Relaxed structures from a DFT study of H at the coincidence interface of Ir(111) with two sheets of graphene

They can include metastable forms and reference structures, such as a clean host or a free molecule. Learned potentials proposed many of the starting structures, and made any amorphous part.

A periodic cell (HIr108), relaxed in r2SCAN+rVV10:
109
Lattice="11.4992 0 0 0 11.4992 0 0 0 11.4992" pbc="T T T"
Ir 5.749 5.753 0
Ir 9.579 5.752 0
Ir 7.664 7.667 0
Ir 5.749 9.582 0
Ir 9.579 9.582 0
H 1.911 1.915 1.916
Ir 3.875 1.918 1.916
Ir 7.664 1.918 1.916
Ir 11.452 1.918 1.916
Ir 5.75 3.838 1.916
Ir 9.578 3.837 1.916
Ir 1.915 3.879 1.916
Ir 3.834 5.753 1.916
Ir 7.664 5.75 1.916
Ir 11.494 5.753 1.916
Ir 1.915 7.667 1.916
Ir 5.747 7.667 1.916
Ir 9.582 7.667 1.916
Ir 3.835 9.581 1.916
Ir 7.664 9.584 1.916
Ir 11.494 9.581 1.916
Ir 1.915 11.455 1.916
Ir 5.75 11.497 1.916
Ir 9.578 11.497 1.916
Ir 7.664 0 3.834
Ir 5.75 1.918 3.836
Ir 9.578 1.918 3.836
Ir 3.838 3.841 3.839
Ir 7.664 3.836 3.834
Ir 11.491 3.841 3.84
Ir 1.914 5.753 3.836
Ir 5.749 5.752 3.833
Ir 9.579 5.752 3.833
Ir 3.832 7.667 3.834
Ir 7.664 7.667 3.832
Ir 11.496 7.667 3.834
Ir 1.914 9.581 3.836
Ir 5.749 9.582 3.833
Ir 9.579 9.582 3.833
Ir 3.838 11.493 3.839
Ir 11.49 11.494 3.839
Ir 1.915 1.918 3.877
Ir 7.664 1.918 5.748
Ir 7.664 5.751 5.75
Ir 1.915 7.667 5.748
Ir 5.748 7.667 5.75
Ir 9.58 7.667 5.75
Ir 7.664 9.583 5.75
Ir 5.749 0.001 5.751
Ir 9.579 0.001 5.751
Ir 3.834 1.918 5.752
Ir 11.494 1.918 5.752
Ir 1.915 3.838 5.752
Ir 5.749 3.834 5.751
Ir 9.579 3.834 5.751
Ir 3.831 5.752 5.751
Ir 11.497 5.753 5.751
Ir 3.831 9.582 5.751
Ir 11.497 9.582 5.751
Ir 1.915 11.497 5.752
Ir 3.833 0 7.666
Ir 7.664 0.001 7.666
Ir 11.496 -0.001 7.666
Ir 1.915 1.918 7.666
Ir 5.746 1.918 7.666
Ir 9.582 1.918 7.666
Ir 3.832 3.836 7.666
Ir 7.664 3.834 7.666
Ir 11.496 3.835 7.666
Ir 1.915 5.75 7.666
Ir 5.748 5.751 7.666
Ir 9.58 5.751 7.666
Ir 3.831 7.667 7.666
Ir 7.664 7.667 7.666
Ir 11.497 7.668 7.666
Ir 1.915 9.585 7.666
Ir 5.748 9.583 7.666
Ir 9.58 9.584 7.666
Ir 5.749 0.001 9.581
Ir 9.579 0.001 9.581
Ir 3.834 1.918 9.58
Ir 7.664 1.918 9.583
Ir 11.494 1.918 9.58
Ir 1.915 3.837 9.58
Ir 5.749 3.834 9.581
Ir 9.579 3.834 9.581
Ir 3.831 5.753 9.58
Ir 7.664 5.751 9.582
Ir 11.497 5.752 9.581
Ir 1.915 7.667 9.583
Ir 5.748 7.667 9.582
Ir 9.58 7.667 9.582
Ir 3.831 9.582 9.58
Ir 7.664 9.584 9.582
Ir 11.497 9.582 9.581
Ir 1.914 11.497 9.58
Ir 7.664 0 11.497
Ir 1.915 1.918 11.454
Ir 5.75 1.917 11.496
Ir 9.578 1.918 11.495
Ir 3.838 3.841 11.492
Ir 7.664 3.835 11.497
Ir 11.491 3.841 11.492
Ir 1.915 5.753 11.495
Ir 3.832 7.667 11.497
Ir 11.496 7.667 11.497
Ir 1.915 9.581 11.495
Ir 3.838 11.494 11.492
Ir 11.49 11.494 11.492

A periodic cell (HIr108), relaxed in r2SCAN+rVV10:
109
Lattice="11.4992 0 0 0 11.4992 0 0 0 11.4992" pbc="T T T"
Ir 7.665 0.003 0.001
Ir 5.752 1.919 0.001
Ir 3.845 3.847 0.001
Ir 7.665 3.837 0
Ir 1.917 5.754 0
Ir 5.75 5.753 0
Ir 9.581 5.754 0.001
Ir 0.001 7.667 0
Ir 3.835 7.667 0
Ir 7.666 7.668 0
Ir 5.751 9.584 0
Ir 9.572 9.574 0.001
H 0.961 0.96 0.959
Ir 5.751 0.003 1.917
Ir 9.577 0 1.92
Ir 3.84 1.922 1.92
Ir 7.665 1.919 1.917
Ir 1.919 3.842 1.92
Ir 5.751 3.837 1.917
Ir 9.571 3.847 1.916
Ir 0 5.754 1.918
Ir 3.835 5.753 1.917
Ir 7.666 5.753 1.917
Ir 1.917 7.667 1.917
Ir 5.75 7.668 1.917
Ir 9.582 7.668 1.917
Ir 3.845 9.574 1.917
Ir 7.665 9.584 1.917
Ir 11.496 9.579 1.92
Ir 11.441 1.978 1.974
Ir 1.975 11.443 1.976
Ir 3.844 0.003 3.845
Ir 7.665 0.003 3.835
Ir 11.496 0 3.84
Ir 1.92 1.922 3.84
Ir 5.751 1.919 3.835
Ir 9.572 1.918 3.845
Ir 0.001 3.847 3.845
Ir 3.834 3.836 3.834
Ir 7.663 3.837 3.836
Ir 1.917 5.754 3.835
Ir 5.75 5.752 3.834
Ir 9.581 5.756 3.835
Ir 0 7.667 3.835
Ir 3.835 7.665 3.835
Ir 7.666 7.668 3.834
Ir 1.916 9.574 3.845
Ir 5.753 9.584 3.835
Ir 9.583 9.585 3.834
Ir 1.917 0.003 5.752
Ir 5.75 0.002 5.751
Ir 9.582 0.002 5.752
Ir 0 1.919 5.752
Ir 3.835 1.92 5.751
Ir 7.666 1.92 5.751
Ir 1.917 3.837 5.752
Ir 5.75 3.836 5.75
Ir 9.581 3.838 5.754
Ir 0 5.753 5.75
Ir 3.833 5.753 5.75
Ir 7.666 5.753 5.751
Ir 1.917 7.668 5.751
Ir 5.75 7.668 5.751
Ir 9.583 7.669 5.75
Ir 0 9.584 5.751
Ir 3.835 9.584 5.754
Ir 7.666 9.585 5.75
Ir 0 0.003 7.665
Ir 3.834 0.003 7.665
Ir 7.666 0.002 7.666
Ir 1.917 1.919 7.665
Ir 5.75 1.92 7.667
Ir 9.582 1.919 7.665
Ir 0 3.837 7.666
Ir 3.835 3.837 7.663
Ir 7.666 3.836 7.667
Ir 1.917 5.753 7.666
Ir 5.75 5.753 7.666
Ir 9.583 5.752 7.666
Ir -0.001 7.669 7.667
Ir 3.833 7.669 7.667
Ir 7.666 7.669 7.666
Ir 1.917 9.584 7.665
Ir 5.75 9.585 7.667
Ir 9.581 9.584 7.663
Ir 1.919 -0.001 9.578
Ir 5.751 0.002 9.582
Ir 9.571 0.003 9.572
Ir 3.844 1.918 9.572
Ir 7.665 1.919 9.582
Ir 11.497 1.922 9.577
Ir 1.916 3.847 9.572
Ir 5.754 3.838 9.582
Ir 9.583 3.836 9.583
Ir 0 5.754 9.582
Ir 3.835 5.756 9.582
Ir 7.666 5.753 9.583
Ir 1.917 7.668 9.582
Ir 5.75 7.669 9.583
Ir 9.581 7.665 9.581
Ir 0.001 9.574 9.572
Ir 3.834 9.585 9.583
Ir 7.663 9.584 9.582
Ir 1.974 1.978 11.442
Ir 11.44 11.444 11.442
Ir 3.839 0 11.497
Ir 9.577 1.922 11.497
Ir 11.497 3.842 11.497
Ir 1.92 9.579 11.496

A periodic cell (HIr107), relaxed in r2SCAN+rVV10:
108
Lattice="11.4992 0 0 0 11.4992 0 0 0 11.4992" pbc="T T T"
H 6.95 0.718 0.717
Ir 1.921 -0.001 1.91
Ir 0.001 1.916 1.913
Ir 3.841 1.914 1.91
Ir 7.703 1.905 1.902
Ir 1.922 3.832 1.914
Ir 5.755 3.829 1.911
Ir 9.585 3.83 1.912
Ir 0.004 5.747 1.916
Ir 3.837 5.748 1.914
Ir 7.67 5.749 1.911
Ir 1.922 7.665 1.915
Ir 5.754 7.669 1.912
Ir 9.587 7.668 1.912
Ir 0 9.582 1.912
Ir 3.838 9.583 1.912
Ir 7.677 9.595 1.89
Ir 5.763 11.465 1.903
Ir 9.574 11.491 1.891
Ir 0.001 -0.001 3.826
Ir 3.833 0.001 3.832
Ir 1.921 1.917 3.829
Ir 5.755 1.915 3.826
Ir 9.585 1.915 3.827
Ir 0.002 3.83 3.827
Ir 3.84 3.829 3.826
Ir 7.668 3.836 3.833
Ir 1.92 5.748 3.829
Ir 5.752 5.747 3.829
Ir 9.588 5.75 3.832
Ir 0.003 7.668 3.826
Ir 3.839 7.666 3.828
Ir 7.67 7.668 3.826
Ir 1.92 9.581 3.831
Ir 5.753 9.583 3.827
Ir 9.588 9.581 3.825
Ir 7.676 11.492 3.812
Ir 5.755 -0.001 5.745
Ir 9.586 -0.001 5.746
Ir 0.004 1.919 5.744
Ir 3.837 1.917 5.744
Ir 7.671 1.915 5.745
Ir 1.92 3.832 5.745
Ir 5.752 3.832 5.744
Ir 9.588 3.835 5.746
Ir 0.005 5.748 5.745
Ir 3.837 5.749 5.746
Ir 1.921 7.664 5.745
Ir 5.75 7.665 5.743
Ir 9.589 7.663 5.746
Ir 0.006 9.58 5.746
Ir 3.834 9.58 5.746
Ir 7.67 9.582 5.745
Ir 1.915 0.001 5.75
Ir 7.668 5.754 5.751
Ir 3.84 0 7.664
Ir 11.497 0 7.668
Ir 1.922 1.919 7.662
Ir 5.753 1.915 7.666
Ir 9.587 1.915 7.665
Ir 0.002 3.83 7.663
Ir 3.838 3.83 7.662
Ir 7.67 3.829 7.665
Ir 1.921 5.749 7.66
Ir 5.75 5.747 7.662
Ir 9.589 5.75 7.66
Ir 0.001 7.668 7.664
Ir 3.84 7.668 7.663
Ir 7.67 7.671 7.668
Ir 1.919 9.58 7.66
Ir 5.754 9.582 7.666
Ir 9.586 9.582 7.666
Ir 7.672 11.498 7.685
Ir 1.92 -0.001 9.579
Ir 9.557 -0.001 9.607
Ir 0.001 1.915 9.578
Ir 3.839 1.915 9.58
Ir 7.677 1.893 9.592
Ir 1.92 3.835 9.577
Ir 5.753 3.831 9.579
Ir 9.588 3.829 9.576
Ir 0.005 5.749 9.576
Ir 3.835 5.749 9.577
Ir 7.67 5.749 9.579
Ir 1.92 7.664 9.576
Ir 5.755 7.67 9.579
Ir 9.586 7.67 9.579
Ir -0.001 9.583 9.58
Ir 3.84 9.58 9.576
Ir 7.67 9.612 9.608
Ir 5.775 11.492 9.592
Ir 1.921 1.915 11.495
Ir 5.765 1.905 11.461
Ir 9.574 1.893 11.488
Ir 0.001 3.829 11.495
Ir 3.834 3.836 11.496
Ir 7.676 3.814 11.489
Ir 5.755 5.749 11.494
Ir 9.586 5.749 11.495
Ir 1.915 5.754 11.497
Ir 3.84 7.668 11.495
Ir 7.672 7.69 11.493
Ir 11.496 7.672 11.496
Ir 1.92 9.581 11.495
Ir 5.775 9.595 11.488
Ir 9.556 9.613 11.496
Ir 3.854 11.492 11.489
Ir 11.48 11.497 11.493

A periodic cell (C64HIr78), relaxed in r2SCAN+rVV10 with the first 45 atoms held:
143
Lattice="9.4881 2.3477 0 -6.7772 7.0431 0 0 0 21.2201" pbc="T T T"
C 3.05 2.923 15.639
C 5.421 3.511 15.639
C 4.066 3.901 15.63
C 3.727 5.27 15.639
C 1.017 0.967 15.684
C 3.389 1.554 15.655
C 5.76 2.142 15.655
C 0.678 2.336 15.676
C -0.678 2.728 15.681
C 8.132 2.728 15.684
C 1.695 3.314 15.655
C -1.017 4.097 15.677
C 7.792 4.097 15.676
C -2.373 4.488 15.678
C 6.437 4.489 15.655
C 1.356 4.683 15.658
C 0 5.075 15.678
C 2.372 5.661 15.655
C -2.712 5.858 15.677
C 6.098 5.858 15.658
C -4.067 6.249 15.681
C 4.743 6.248 15.655
C -0.339 6.445 15.677
C -1.695 6.837 15.678
C 2.033 7.031 15.676
C 0.677 7.423 15.681
C -4.405 7.619 15.676
C 4.404 7.618 15.676
C 3.049 8.009 15.684
C -2.033 8.207 15.658
C 0.338 8.793 15.676
C 2.71 9.379 15.696
Ir -1.356 2.334 19.129
Ir 1.353 2.339 19.13
Ir 4.063 2.337 19.133
Ir 6.775 2.333 19.13
Ir -2.71 4.682 19.129
Ir 0 4.686 19.129
Ir 2.712 4.686 19.133
Ir 5.422 4.681 19.133
Ir -4.069 7.033 19.129
Ir -1.358 7.031 19.129
Ir 1.357 7.033 19.129
Ir 4.069 7.032 19.13
Ir 2.71 9.379 19.128
Ir -0.001 1.554 0.08
Ir 2.708 1.555 0.08
Ir 5.42 1.554 0.079
Ir -1.357 3.902 0.078
Ir 1.354 3.903 0.079
Ir 4.065 3.903 0.08
Ir 6.777 3.902 0.08
Ir -5.424 6.251 0.08
Ir -2.713 6.25 0.079
Ir -0.001 6.251 0.078
Ir 2.71 6.252 0.08
Ir 5.42 6.251 0.079
Ir 1.355 8.599 0.08
Ir 1.354 0.774 2.281
Ir -2.711 3.121 2.279
Ir -0.001 3.121 2.28
Ir 2.709 3.121 2.279
Ir 5.421 3.12 2.279
Ir 8.131 3.121 2.281
Ir -4.066 5.467 2.28
Ir -1.356 5.468 2.279
Ir 1.354 5.467 2.279
Ir 4.064 5.467 2.28
Ir -2.711 7.815 2.28
Ir -0.001 7.814 2.28
Ir 2.708 7.815 2.281
Ir -1.357 2.336 4.505
Ir 1.354 2.336 4.505
Ir 4.065 2.337 4.504
Ir 6.776 2.336 4.505
Ir -2.712 4.684 4.505
Ir -0.001 4.684 4.506
Ir 2.71 4.684 4.505
Ir 5.421 4.684 4.504
Ir -4.069 7.033 4.503
Ir -1.357 7.032 4.506
Ir 1.355 7.031 4.505
Ir 4.068 7.032 4.502
Ir 2.71 9.377 4.504
Ir 0 1.557 6.702
Ir 2.71 1.556 6.705
Ir 5.421 1.553 6.704
Ir -1.354 3.902 6.71
Ir 1.354 3.903 6.709
Ir 4.064 3.901 6.704
Ir 6.777 3.903 6.704
Ir -5.423 6.248 6.703
Ir -2.709 6.246 6.703
Ir -0.002 6.246 6.71
Ir 2.707 6.247 6.702
Ir 5.423 6.248 6.704
Ir 1.353 8.594 6.704
Ir 1.358 0.766 8.871
Ir -2.725 3.11 8.876
Ir 0.005 3.076 8.892
Ir 2.728 3.11 8.877
Ir 5.421 3.122 8.876
Ir 8.132 3.121 8.871
Ir -4.074 5.462 8.874
Ir -1.396 5.484 8.896
Ir 1.386 5.493 8.894
Ir 4.063 5.468 8.875
Ir -2.715 7.813 8.875
Ir -0.005 7.835 8.875
Ir 2.707 7.819 8.871
H 0.002 4.688 9.858
C 4.783 1.192 12.341
C 4.444 2.561 12.332
C 3.088 2.952 12.339
C -3.35 3.539 12.345
C 5.461 3.539 12.332
C 2.75 4.322 12.347
C -3.688 4.91 12.35
C 5.123 4.909 12.333
C 3.767 5.301 12.336
C -3.011 7.257 12.349
C 0.039 0.018 12.388
C 2.41 0.605 12.363
C -0.3 1.387 12.39
C -1.655 1.777 12.374
C 7.156 1.778 12.364
C 2.071 1.974 12.364
C 0.716 2.365 12.386
C -1.994 3.147 12.365
C 6.818 3.147 12.356
C 0.378 3.734 12.388
C -0.978 4.125 12.384
C 1.395 4.713 12.373
C -5.044 5.301 12.361
C -1.316 5.496 12.366
C -2.672 5.887 12.357
C 1.056 6.083 12.371
C -0.299 6.474 12.369
C -5.383 6.67 12.377
C 3.428 6.671 12.357
C 2.073 7.061 12.371
C -0.638 7.843 12.352
C 1.735 8.431 12.379

A periodic cell (C64HIr78), relaxed in r2SCAN+rVV10 with the first 45 atoms held:
143
Lattice="9.4881 2.3477 0 -6.7772 7.0431 0 0 0 21.2201" pbc="T T T"
C 3.05 2.923 15.639
C 5.421 3.511 15.639
C 4.066 3.901 15.63
C 3.727 5.27 15.639
C 1.017 0.967 15.684
C 3.389 1.554 15.655
C 5.76 2.142 15.655
C 0.678 2.336 15.676
C -0.678 2.728 15.681
C 8.132 2.728 15.684
C 1.695 3.314 15.655
C -1.017 4.097 15.677
C 7.792 4.097 15.676
C -2.373 4.488 15.678
C 6.437 4.489 15.655
C 1.356 4.683 15.658
C 0 5.075 15.678
C 2.372 5.661 15.655
C -2.712 5.858 15.677
C 6.098 5.858 15.658
C -4.067 6.249 15.681
C 4.743 6.248 15.655
C -0.339 6.445 15.677
C -1.695 6.837 15.678
C 2.033 7.031 15.676
C 0.677 7.423 15.681
C -4.405 7.619 15.676
C 4.404 7.618 15.676
C 3.049 8.009 15.684
C -2.033 8.207 15.658
C 0.338 8.793 15.676
C 2.71 9.379 15.696
Ir -1.356 2.334 19.129
Ir 1.353 2.339 19.13
Ir 4.063 2.337 19.133
Ir 6.775 2.333 19.13
Ir -2.71 4.682 19.129
Ir 0 4.686 19.129
Ir 2.712 4.686 19.133
Ir 5.422 4.681 19.133
Ir -4.069 7.033 19.129
Ir -1.358 7.031 19.129
Ir 1.357 7.033 19.129
Ir 4.069 7.032 19.13
Ir 2.71 9.379 19.128
Ir -0.002 1.554 0.08
Ir 2.709 1.555 0.08
Ir 5.42 1.554 0.08
Ir -1.357 3.902 0.078
Ir 1.354 3.903 0.08
Ir 4.065 3.903 0.081
Ir 6.776 3.902 0.08
Ir -5.423 6.251 0.08
Ir -2.713 6.25 0.078
Ir -0.001 6.25 0.078
Ir 2.71 6.251 0.08
Ir 5.421 6.25 0.079
Ir 1.354 8.598 0.08
Ir 1.354 0.771 2.28
Ir -2.711 3.119 2.28
Ir -0.001 3.119 2.279
Ir 2.709 3.119 2.28
Ir 5.422 3.119 2.28
Ir 8.132 3.119 2.28
Ir -4.068 5.468 2.279
Ir -1.357 5.467 2.279
Ir 1.354 5.468 2.28
Ir 4.065 5.469 2.28
Ir -2.713 7.814 2.28
Ir 0 7.815 2.28
Ir 2.71 7.816 2.28
Ir -1.357 2.336 4.506
Ir 1.355 2.335 4.505
Ir 4.067 2.336 4.502
Ir 6.777 2.335 4.506
Ir -2.712 4.683 4.505
Ir -0.001 4.683 4.505
Ir 2.71 4.681 4.503
Ir 5.419 4.684 4.502
Ir -4.066 7.031 4.506
Ir -1.356 7.03 4.505
Ir 1.354 7.03 4.506
Ir 4.065 7.03 4.505
Ir 2.71 9.378 4.507
Ir -0.001 1.55 6.709
Ir 2.708 1.552 6.702
Ir 5.423 1.553 6.704
Ir -1.356 3.899 6.705
Ir 1.355 3.898 6.705
Ir 4.066 3.9 6.703
Ir 6.778 3.899 6.702
Ir -5.424 6.249 6.709
Ir -2.713 6.248 6.705
Ir 0 6.249 6.705
Ir 5.42 6.249 6.705
Ir 2.711 6.25 6.702
Ir 1.357 8.596 6.709
Ir 1.389 0.793 8.891
Ir -2.713 3.12 8.874
Ir 0 3.136 8.875
Ir 2.712 3.121 8.874
Ir 5.417 3.118 8.875
Ir 8.094 3.138 8.892
Ir -4.052 5.457 8.876
Ir -1.357 5.467 8.877
Ir 1.352 5.465 8.874
Ir 4.067 5.463 8.874
Ir -2.711 7.813 8.874
Ir -0.017 7.806 8.876
Ir 2.71 7.772 8.892
H 2.712 9.377 9.859
C 4.767 1.182 12.336
C 4.428 2.551 12.33
C 3.072 2.943 12.331
C -2.01 3.138 12.348
C -3.366 3.53 12.336
C 5.445 3.529 12.331
C 0.361 3.725 12.347
C -0.994 4.116 12.344
C 2.734 4.313 12.33
C 1.378 4.704 12.336
C -3.705 4.9 12.345
C 5.106 4.899 12.329
C 3.75 5.291 12.33
C -1.332 5.486 12.331
C -2.689 5.878 12.343
C 1.04 6.074 12.348
C -0.315 6.465 12.344
C -3.027 7.247 12.347
C -0.654 7.834 12.346
C 0.023 0.008 12.43
C 2.394 0.596 12.378
C -0.316 1.377 12.409
C -1.671 1.768 12.379
C 7.14 1.769 12.378
C 2.055 1.964 12.365
C 0.7 2.355 12.378
C 6.801 3.138 12.366
C -5.061 5.292 12.376
C -5.399 6.661 12.407
C 3.412 6.661 12.364
C 2.057 7.052 12.378
C 1.718 8.421 12.409

A periodic cell (C64HIr78), relaxed in r2SCAN+rVV10 with the first 45 atoms held:
143
Lattice="9.4881 2.3477 0 -6.7772 7.0431 0 0 0 21.2201" pbc="T T T"
C 3.05 2.923 15.639
C 5.421 3.511 15.639
C 4.066 3.901 15.63
C 3.727 5.27 15.639
C 1.017 0.967 15.684
C 3.389 1.554 15.655
C 5.76 2.142 15.655
C 0.678 2.336 15.676
C -0.678 2.728 15.681
C 8.132 2.728 15.684
C 1.695 3.314 15.655
C -1.017 4.097 15.677
C 7.792 4.097 15.676
C -2.373 4.488 15.678
C 6.437 4.489 15.655
C 1.356 4.683 15.658
C 0 5.075 15.678
C 2.372 5.661 15.655
C -2.712 5.858 15.677
C 6.098 5.858 15.658
C -4.067 6.249 15.681
C 4.743 6.248 15.655
C -0.339 6.445 15.677
C -1.695 6.837 15.678
C 2.033 7.031 15.676
C 0.677 7.423 15.681
C -4.405 7.619 15.676
C 4.404 7.618 15.676
C 3.049 8.009 15.684
C -2.033 8.207 15.658
C 0.338 8.793 15.676
C 2.71 9.379 15.696
Ir -1.356 2.334 19.129
Ir 1.353 2.339 19.13
Ir 4.063 2.337 19.133
Ir 6.775 2.333 19.13
Ir -2.71 4.682 19.129
Ir 0 4.686 19.129
Ir 2.712 4.686 19.133
Ir 5.422 4.681 19.133
Ir -4.069 7.033 19.129
Ir -1.358 7.031 19.129
Ir 1.357 7.033 19.129
Ir 4.069 7.032 19.13
Ir 2.71 9.379 19.128
Ir -0.001 1.554 0.079
Ir 2.709 1.555 0.079
Ir 5.421 1.554 0.079
Ir -1.356 3.902 0.078
Ir 1.354 3.903 0.08
Ir 4.065 3.903 0.08
Ir 6.777 3.902 0.08
Ir -5.423 6.25 0.08
Ir -2.713 6.25 0.078
Ir -0.001 6.251 0.079
Ir 2.71 6.252 0.08
Ir 5.421 6.25 0.08
Ir 1.355 8.598 0.08
Ir 1.354 0.773 2.28
Ir -2.711 3.12 2.279
Ir -0.001 3.119 2.28
Ir 2.709 3.119 2.28
Ir 5.422 3.12 2.279
Ir 8.132 3.12 2.28
Ir -4.066 5.467 2.28
Ir -1.356 5.466 2.279
Ir 1.354 5.467 2.28
Ir 4.067 5.467 2.28
Ir -2.712 7.815 2.279
Ir -0.001 7.816 2.28
Ir 2.71 7.816 2.281
Ir -1.356 2.336 4.507
Ir 1.356 2.336 4.505
Ir 4.066 2.335 4.504
Ir 6.777 2.335 4.505
Ir -2.711 4.684 4.505
Ir 0 4.683 4.505
Ir 2.713 4.684 4.502
Ir 5.422 4.683 4.505
Ir -4.066 7.031 4.505
Ir -1.356 7.03 4.505
Ir 1.355 7.028 4.503
Ir 4.064 7.032 4.503
Ir 2.71 9.378 4.506
Ir -0.001 1.555 6.709
Ir 2.71 1.553 6.703
Ir 5.422 1.554 6.704
Ir -1.356 3.898 6.71
Ir 1.354 3.899 6.703
Ir 4.068 3.9 6.703
Ir 6.779 3.901 6.709
Ir -5.423 6.249 6.704
Ir -2.711 6.247 6.705
Ir -0.001 6.246 6.705
Ir 2.711 6.247 6.703
Ir 5.424 6.245 6.701
Ir 1.356 8.599 6.701
Ir 1.373 0.761 8.873
Ir -2.75 3.136 8.894
Ir 0.036 3.143 8.894
Ir 2.713 3.118 8.875
Ir 5.408 3.11 8.877
Ir 8.137 3.078 8.89
Ir -4.071 5.464 8.873
Ir -1.358 5.484 8.878
Ir 1.354 5.471 8.874
Ir 4.06 5.464 8.875
Ir -2.712 7.813 8.876
Ir -0.003 7.816 8.873
Ir 2.711 7.811 8.87
H -1.345 2.336 9.859
C 4.761 1.178 12.335
C 4.422 2.547 12.33
C 3.066 2.938 12.33
C 5.44 3.525 12.342
C 2.728 4.308 12.33
C 1.372 4.699 12.34
C 5.101 4.895 12.342
C 3.745 5.287 12.33
C -1.338 5.482 12.341
C -2.695 5.873 12.346
C 1.034 6.069 12.343
C -0.321 6.46 12.342
C -3.033 7.243 12.341
C -0.66 7.829 12.344
C 0.017 0.004 12.4
C 2.388 0.591 12.362
C -0.322 1.373 12.409
C -1.677 1.763 12.406
C 7.134 1.764 12.372
C 2.049 1.96 12.358
C 0.694 2.35 12.383
C -2.016 3.134 12.385
C 6.795 3.133 12.379
C -3.372 3.525 12.358
C 0.355 3.72 12.361
C -1 4.111 12.369
C -3.711 4.896 12.351
C -5.066 5.287 12.361
C -5.405 6.656 12.379
C 3.406 6.657 12.352
C 2.051 7.048 12.36
C 1.712 8.417 12.384

A periodic cell (C64HIr78), relaxed in r2SCAN+rVV10 with the first 45 atoms held:
143
Lattice="9.4881 2.3477 0 -6.7772 7.0431 0 0 0 21.2201" pbc="T T T"
C 3.05 2.923 15.639
C 5.421 3.511 15.639
C 4.066 3.901 15.63
C 3.727 5.27 15.639
C 1.017 0.967 15.684
C 3.389 1.554 15.655
C 5.76 2.142 15.655
C 0.678 2.336 15.676
C -0.678 2.728 15.681
C 8.132 2.728 15.684
C 1.695 3.314 15.655
C -1.017 4.097 15.677
C 7.792 4.097 15.676
C -2.373 4.488 15.678
C 6.437 4.489 15.655
C 1.356 4.683 15.658
C 0 5.075 15.678
C 2.372 5.661 15.655
C -2.712 5.858 15.677
C 6.098 5.858 15.658
C -4.067 6.249 15.681
C 4.743 6.248 15.655
C -0.339 6.445 15.677
C -1.695 6.837 15.678
C 2.033 7.031 15.676
C 0.677 7.423 15.681
C -4.405 7.619 15.676
C 4.404 7.618 15.676
C 3.049 8.009 15.684
C -2.033 8.207 15.658
C 0.338 8.793 15.676
C 2.71 9.379 15.696
Ir -1.356 2.334 19.129
Ir 1.353 2.339 19.13
Ir 4.063 2.337 19.133
Ir 6.775 2.333 19.13
Ir -2.71 4.682 19.129
Ir 0 4.686 19.129
Ir 2.712 4.686 19.133
Ir 5.422 4.681 19.133
Ir -4.069 7.033 19.129
Ir -1.358 7.031 19.129
Ir 1.357 7.033 19.129
Ir 4.069 7.032 19.13
Ir 2.71 9.379 19.128
Ir -0.001 1.555 0.08
Ir 2.709 1.555 0.08
Ir 5.421 1.554 0.079
Ir -1.356 3.902 0.079
Ir 1.354 3.903 0.08
Ir 4.065 3.902 0.081
Ir 6.777 3.902 0.079
Ir -2.712 6.25 0.078
Ir -5.423 6.251 0.08
Ir -0.001 6.25 0.079
Ir 2.71 6.251 0.08
Ir 5.421 6.25 0.079
Ir 1.355 8.598 0.08
Ir 1.355 0.771 2.281
Ir -2.711 3.119 2.279
Ir -0.001 3.119 2.281
Ir 2.712 3.119 2.28
Ir 5.422 3.119 2.279
Ir 8.132 3.119 2.28
Ir -4.066 5.467 2.279
Ir -1.356 5.468 2.28
Ir 1.355 5.468 2.28
Ir 4.067 5.467 2.28
Ir -2.71 7.815 2.279
Ir 0 7.815 2.28
Ir 2.71 7.816 2.28
Ir -1.355 2.335 4.505
Ir 1.358 2.336 4.503
Ir 4.067 2.335 4.505
Ir 6.778 2.335 4.506
Ir -2.711 4.683 4.505
Ir 0 4.681 4.503
Ir 2.71 4.684 4.502
Ir 5.422 4.684 4.505
Ir -4.066 7.03 4.505
Ir -1.355 7.03 4.506
Ir 1.356 7.03 4.505
Ir 4.067 7.031 4.505
Ir 2.712 9.379 4.506
Ir -0.001 1.552 6.702
Ir 2.715 1.553 6.704
Ir 5.425 1.554 6.709
Ir -1.355 3.898 6.706
Ir 1.357 3.9 6.703
Ir 4.07 3.898 6.702
Ir 6.777 3.898 6.709
Ir -5.422 6.248 6.703
Ir -2.709 6.248 6.705
Ir 2.711 6.249 6.704
Ir 5.423 6.245 6.704
Ir 0.001 6.251 6.703
Ir 1.354 8.597 6.709
Ir 1.358 0.769 8.871
Ir -2.712 3.136 8.877
Ir 0.004 3.122 8.873
Ir 2.708 3.114 8.875
Ir 5.384 3.137 8.895
Ir 8.168 3.145 8.891
Ir -4.068 5.464 8.875
Ir -1.356 5.465 8.876
Ir 1.358 5.464 8.874
Ir 4.063 5.465 8.875
Ir -2.725 7.801 8.877
Ir 0.002 7.774 8.893
Ir 2.726 7.806 8.873
H 6.781 2.336 9.858
C 4.403 2.552 12.35
C 3.047 2.944 12.335
C -3.391 3.53 12.345
C 0.336 3.726 12.345
C -1.019 4.117 12.345
C 2.709 4.314 12.334
C 1.353 4.705 12.338
C -3.73 4.901 12.343
C 5.081 4.9 12.345
C 3.725 5.292 12.335
C -1.358 5.487 12.337
C -2.714 5.879 12.344
C -3.053 7.248 12.346
C -0.002 0.009 12.4
C 2.368 0.596 12.36
C 4.742 1.183 12.356
C -0.341 1.378 12.391
C -1.697 1.769 12.388
C 7.115 1.77 12.408
C 2.03 1.965 12.354
C 0.674 2.356 12.364
C -2.035 3.138 12.354
C 6.776 3.139 12.401
C 5.42 3.53 12.362
C -5.086 5.293 12.361
C 1.015 6.075 12.354
C -0.34 6.465 12.358
C -5.425 6.662 12.378
C 3.387 6.662 12.356
C 2.032 7.053 12.373
C -0.679 7.835 12.376
C 1.693 8.422 12.403
